Relaxed surfaces of CaSe5Pb4 (P4/nmm)

Miller indices refer to the conventional cell with roughly a = 4.3 Å, c = 30.5 Å. A slab's termination, or an adsorbate's site, needn't be the most stable one. Unless it was free, the lattice is the bulk crystal's, which may come from another functional.

A (001) slab (2 Ca, 8 Pb and 10 Se atoms), relaxed in r2SCAN+rVV10 with the first 12 atoms held:
20
Lattice="4.3157 0 0 0 4.3157 0 0 0 42.4486" pbc="T T F"
Se 1.079 1.079 13.669
Pb 3.237 3.237 13.66
Pb 1.079 1.079 16.725
Se 3.237 3.237 16.715
Pb 3.237 3.237 19.811
Se 1.079 1.079 19.864
Ca 1.079 1.079 22.811
Se 3.237 3.237 22.846
Se 1.079 1.079 25.753
Ca 3.237 3.237 25.787
Se 3.237 3.237 28.735
Pb 1.079 1.079 28.787
Se 1.079 1.079 7.562
Pb 3.237 3.237 7.603
Pb 1.079 1.079 10.478
Se 3.237 3.237 10.491
Se 1.079 1.079 31.963
Pb 3.237 3.237 31.972
Pb 1.079 1.079 34.847
Se 3.237 3.237 34.882

A (001) slab (2 Ca, 8 Pb and 10 Se atoms), relaxed in r2SCAN+rVV10:
20
Lattice="4.3157 0 0 0 4.3157 0 0 0 42.4717" pbc="T T F"
Pb 1.079 1.079 7.649
Se 3.237 3.237 7.592
Se 1.079 1.079 10.544
Pb 3.237 3.237 10.513
Pb 1.079 1.079 13.705
Se 3.237 3.237 13.681
Pb 3.237 3.237 16.73
Se 1.079 1.079 16.785
Ca 1.079 1.079 19.748
Se 3.237 3.237 19.786
Se 1.079 1.079 22.686
Ca 3.237 3.237 22.724
Pb 1.079 1.079 25.741
Se 3.237 3.237 25.687
Se 1.079 1.079 28.79
Pb 3.237 3.237 28.767
Se 3.237 3.237 31.927
Pb 1.079 1.079 31.959
Pb 3.237 3.237 34.823
Se 1.079 1.079 34.88

A (110) slab (8 Ca, 32 Pb and 40 Se atoms), relaxed in r2SCAN+rVV10:
80
Lattice="6.1033 0 0 0 30.5107 0 0 0 24.1749" pbc="T T F"
Se 3.052 1.422 7.636
Se 0 4.369 7.582
Pb 3.052 4.407 7.571
Pb 0 7.582 7.563
Se 3.052 7.577 7.584
Se 0 10.608 7.567
Pb 3.052 10.608 7.575
Pb 0 13.736 7.572
Se 3.052 13.731 7.577
Se 0 16.78 7.577
Pb 3.052 16.774 7.572
Pb 0 19.902 7.575
Se 3.052 19.903 7.567
Se 0 22.934 7.584
Pb 3.052 22.929 7.563
Pb 0 26.103 7.571
Se 3.052 26.142 7.582
Se 0 29.088 7.636
Ca 0 1.464 7.783
Ca 3.052 29.047 7.783
Se 3.052 4.444 10.411
Se 0 7.583 10.402
Pb 3.052 7.568 10.436
Pb 0 10.64 10.436
Se 3.052 10.636 10.423
Se 0 13.718 10.415
Pb 3.052 13.718 10.438
Pb 0 16.793 10.438
Se 3.052 16.792 10.415
Se 0 19.875 10.423
Pb 3.052 19.871 10.436
Pb 0 22.943 10.436
Se 3.052 22.928 10.402
Se 0 26.066 10.411
Pb 0 4.498 10.452
Pb 3.052 26.012 10.452
Ca 3.052 1.501 10.574
Ca 0 29.01 10.574
Se 0 1.463 10.653
Se 3.052 29.048 10.653
Se 3.052 1.463 13.522
Se 0 29.048 13.522
Ca 0 1.501 13.601
Ca 3.052 29.01 13.601
Pb 3.052 4.498 13.723
Pb 0 7.568 13.739
Pb 3.052 10.64 13.739
Pb 0 13.718 13.737
Pb 3.052 16.793 13.737
Pb 0 19.871 13.739
Pb 3.052 22.943 13.739
Pb 0 26.012 13.723
Se 0 4.444 13.764
Se 3.052 7.583 13.773
Se 0 10.636 13.752
Se 3.052 13.718 13.76
Se 0 16.792 13.76
Se 3.052 19.875 13.752
Se 0 22.928 13.773
Se 3.052 26.066 13.764
Ca 3.052 1.464 16.392
Ca 0 29.047 16.392
Se 0 1.422 16.539
Se 3.052 29.088 16.539
Pb 0 4.407 16.604
Se 3.052 4.369 16.593
Se 0 7.577 16.591
Pb 3.052 7.582 16.612
Pb 0 10.608 16.6
Se 3.052 10.608 16.608
Se 0 13.731 16.598
Pb 3.052 13.736 16.603
Pb 0 16.774 16.603
Se 3.052 16.78 16.598
Se 0 19.903 16.608
Pb 3.052 19.902 16.6
Pb 0 22.929 16.612
Se 3.052 22.934 16.591
Se 0 26.142 16.593
Pb 3.052 26.103 16.604

A (111) slab (8 Ca, 32 Pb and 40 Se atoms), relaxed in r2SCAN+rVV10:
80
Lattice="6.1033 0 0 3.0516 30.6629 0 0 0 26.8616" pbc="T T F"
Se 6.103 16.607 7.638
Pb 3.052 16.736 7.645
Pb 6.103 19.514 7.921
Se 3.052 19.566 7.89
Se 6.103 22.71 8.218
Pb 3.052 22.759 8.213
Se 3.052 25.817 8.521
Pb 6.103 25.769 8.523
Se 6.103 28.784 8.861
Ca 3.052 28.717 8.998
Se 6.103 0.94 9.14
Ca 3.052 0.969 9.286
Se 3.052 3.889 9.366
Pb 6.103 3.913 9.367
Pb 3.052 7.047 9.663
Se 6.103 7.062 9.686
Se 3.052 10.087 9.948
Pb 6.103 10.075 9.97
Pb 3.052 13.113 10.229
Se 6.103 13.179 10.283
Pb 6.103 16.18 10.417
Se 3.052 16.253 10.433
Pb 3.052 19.297 10.802
Se 6.103 19.347 10.784
Se 3.052 22.361 11.007
Pb 6.103 22.359 11.033
Pb 3.052 25.431 11.395
Se 6.103 25.506 11.355
Ca 6.103 28.412 11.772
Se 3.052 28.432 11.856
Se 3.052 0.691 12.147
Ca 6.103 0.727 12.071
Pb 3.052 3.726 12.249
Se 6.103 3.674 12.201
Se 3.052 6.803 12.483
Pb 6.103 6.779 12.525
Se 6.103 9.833 12.821
Pb 3.052 9.85 12.839
Se 3.052 12.922 13.049
Pb 6.103 12.907 13.143
Pb 3.052 15.934 13.719
Se 6.103 15.918 13.812
Se 3.052 19.008 14.041
Pb 6.103 18.991 14.023
Pb 3.052 22.062 14.336
Se 6.103 22.037 14.379
Pb 6.103 25.114 14.612
Se 3.052 25.167 14.66
Se 6.103 28.149 14.715
Ca 3.052 28.114 14.79
Se 6.103 0.408 15.005
Ca 3.052 0.428 15.09
Se 3.052 3.335 15.506
Pb 6.103 3.41 15.467
Pb 3.052 6.482 15.829
Se 6.103 6.48 15.854
Se 3.052 9.494 16.078
Pb 6.103 9.544 16.06
Se 6.103 12.588 16.428
Pb 3.052 12.661 16.445
Se 3.052 15.662 16.578
Pb 6.103 15.728 16.632
Pb 3.052 18.766 16.892
Se 6.103 18.754 16.913
Se 3.052 21.779 17.175
Pb 6.103 21.794 17.199
Pb 3.052 24.928 17.494
Se 6.103 24.952 17.496
Ca 6.103 27.871 17.576
Se 3.052 27.9 17.721
Ca 6.103 0.123 17.864
Se 3.052 0.057 18.001
Se 6.103 3.023 18.34
Pb 3.052 3.072 18.338
Se 3.052 6.13 18.644
Pb 6.103 6.082 18.649
Pb 3.052 9.327 18.941
Se 6.103 9.275 18.972
Pb 6.103 12.105 19.216
Se 3.052 12.234 19.224

A (112) slab (8 Ca, 32 Pb and 40 Se atoms), relaxed in r2SCAN+rVV10:
80
Lattice="6.1033 0 0 0 31.1152 0 0 0 27.0107" pbc="T T F"
Se 3.052 7.085 7.689
Pb 0 7.189 7.74
Pb 3.052 9.939 8.219
Se 0 9.974 8.201
Se 0 26.016 8.188
Pb 3.052 26.063 8.235
Se 3.052 13.129 8.798
Pb 0 13.167 8.814
Se 3.052 28.82 8.856
Ca 0 28.739 9.011
Se 0 16.082 9.347
Se 0 0.487 9.423
Pb 3.052 16.058 9.35
Ca 3.052 0.52 9.582
Pb 0 19.173 9.924
Se 3.052 19.169 9.911
Pb 0 3.393 9.965
Se 3.052 3.385 9.992
Pb 3.052 6.439 10.428
Pb 3.052 22.087 10.448
Se 0 6.529 10.498
Se 0 22.138 10.471
Pb 0 25.198 10.881
Se 3.052 25.302 10.956
Pb 0 9.503 11.087
Se 3.052 9.531 11.053
Pb 3.052 12.537 11.595
Se 0 12.557 11.586
Ca 3.052 28.129 11.743
Se 0 28.163 11.813
Pb 0 15.575 12.183
Se 3.052 15.602 12.158
Ca 0 31.088 12.331
Se 3.052 31.034 12.375
Se 0 2.904 12.749
Se 0 18.612 12.723
Pb 3.052 18.609 12.746
Pb 3.052 2.928 12.866
Se 3.052 21.646 13.246
Pb 0 21.639 13.31
Pb 0 5.885 13.701
Se 3.052 5.878 13.765
Pb 3.052 24.596 14.145
Se 0 8.912 14.287
Pb 3.052 8.914 14.265
Se 0 24.619 14.262
Se 3.052 27.605 14.636
Ca 0 27.551 14.679
Pb 0 11.948 14.828
Se 3.052 11.922 14.853
Se 0 30.476 15.198
Ca 3.052 30.51 15.267
Se 0 14.967 15.425
Pb 3.052 14.987 15.416
Pb 0 18.02 15.924
Se 3.052 17.993 15.957
Se 3.052 2.222 16.055
Pb 0 2.326 16.13
Se 0 5.386 16.539
Se 0 20.994 16.512
Pb 3.052 5.437 16.563
Pb 3.052 21.084 16.582
Pb 0 24.131 17.046
Se 3.052 24.139 17.018
Pb 0 8.351 17.087
Se 3.052 8.355 17.1
Ca 3.052 27.004 17.429
Se 0 27.037 17.587
Se 0 11.442 17.663
Pb 3.052 11.465 17.661
Ca 0 29.899 17.999
Pb 0 14.357 18.196
Se 3.052 14.394 18.213
Se 3.052 29.819 18.154
Se 0 1.507 18.822
Pb 3.052 1.461 18.776
Se 0 17.55 18.81
Pb 3.052 17.584 18.791
Pb 0 20.335 19.271
Se 3.052 20.439 19.322
